Relaxed crystal structures

Cs2NaFeF6 (R-3m), relaxed in r2SCAN+U:
{"group": "R-3m", "cell": {"a": 6.258, "c": 30.427}, "sites": [["Fe", "3a", 0, 0, 0], ["Fe", "3b", 0, 0, 0.5], ["Na", "6c", 0, 0, 0.4034], ["Cs", "6c", 0, 0, 0.1277], ["Cs", "6c", 0, 0, 0.2823], ["F", "18h", 0.1433, 0.8567, 0.4614], ["F", "18h", 0.185, 0.815, 0.6301]]}

NaCaFeF6 (P-31c), relaxed in r2SCAN+U:
{"group": "P-31c", "cell": {"a": 5.44, "c": 9.519}, "sites": [["Ca", "2b", 0, 0, 0], ["Na", "2c", "1/3", "2/3", 0.25], ["Fe", "2d", "2/3", "1/3", 0.25], ["F", "12i", 0.366, 0.0434, 0.135]]}

NaCaFeF6 (P312), relaxed in r2SCAN+U:
{"group": "P312", "cell": {"a": 5.463, "c": 4.566}, "sites": [["Fe", "1a", 0, 0, 0], ["Na", "1d", "1/3", "2/3", 0.5], ["Ca", "1f", "2/3", "1/3", 0.5], ["F", "6l", 0.2987, 0.0039, 0.2387]]}

NaCaFeF6 (P312), relaxed in r2SCAN+U:
{"group": "P312", "cell": {"a": 5.412, "c": 4.806}, "sites": [["Ca", "1a", 0, 0, 0], ["Na", "1d", "1/3", "2/3", 0.5], ["Fe", "1f", "2/3", "1/3", 0.5], ["F", "6l", 0.3645, 0.0409, 0.2722]]}

NaMgFeF6 (P-31c), relaxed in r2SCAN+U:
{"group": "P-31c", "cell": {"a": 5.179, "c": 8.899}, "sites": [["Fe", "2b", 0, 0, 0], ["Na", "2c", "1/3", "2/3", 0.25], ["Mg", "2d", "2/3", "1/3", 0.25], ["F", "12i", 0.3305, 0.0392, 0.1229]]}

NaMgFeF6 (R3), relaxed in r2SCAN+U:
{"group": "R3", "cell": {"a": 5.396, "c": 13.393}, "sites": [["Fe", "3a", 0, 0, 0], ["Mg", "3a", 0, 0, 0.5007], ["Na", "3a", 0, 0, 0.2646], ["F", "9b", 0.4207, 0.0051, 0.2496], ["F", "9b", 0.5664, 1.0007, 0.7464]]}

NaFeAlF7 (Imma), relaxed in r2SCAN+U:
{"group": "Imma", "cell": {"a": 7.17, "b": 9.683, "c": 7.815}, "sites": [["Fe", "4c", 0.25, 0.25, 0.25], ["Al", "4b", 0, 0, 0.5], ["Na", "4d", 0.25, 0.25, 0.75], ["F", "4e", 0, 0.25, 0.1584], ["F", "8h", 0, 0.401, 0.69], ["F", "16j", 0.1835, 0.3874, 0.4168]]}

NaZnFeF6 (P-31c), relaxed in r2SCAN+U:
{"group": "P-31c", "cell": {"a": 5.203, "c": 8.985}, "sites": [["Fe", "2b", 0, 0, 0], ["Na", "2c", "1/3", "2/3", 0.25], ["Zn", "2d", "2/3", "1/3", 0.25], ["F", "12i", 0.3263, 0.0341, 0.122]]}

Cs2NaFeF6 (Fm-3m), relaxed in r2SCAN+U:
{"group": "Fm-3m", "cell": {"a": 8.721}, "sites": [["Fe", "4a", 0, 0, 0], ["Na", "4b", 0.5, 0.5, 0.5], ["Cs", "8c", 0.25, 0.25, 0.25], ["F", "24e", 0.2249, 0, 0]]}
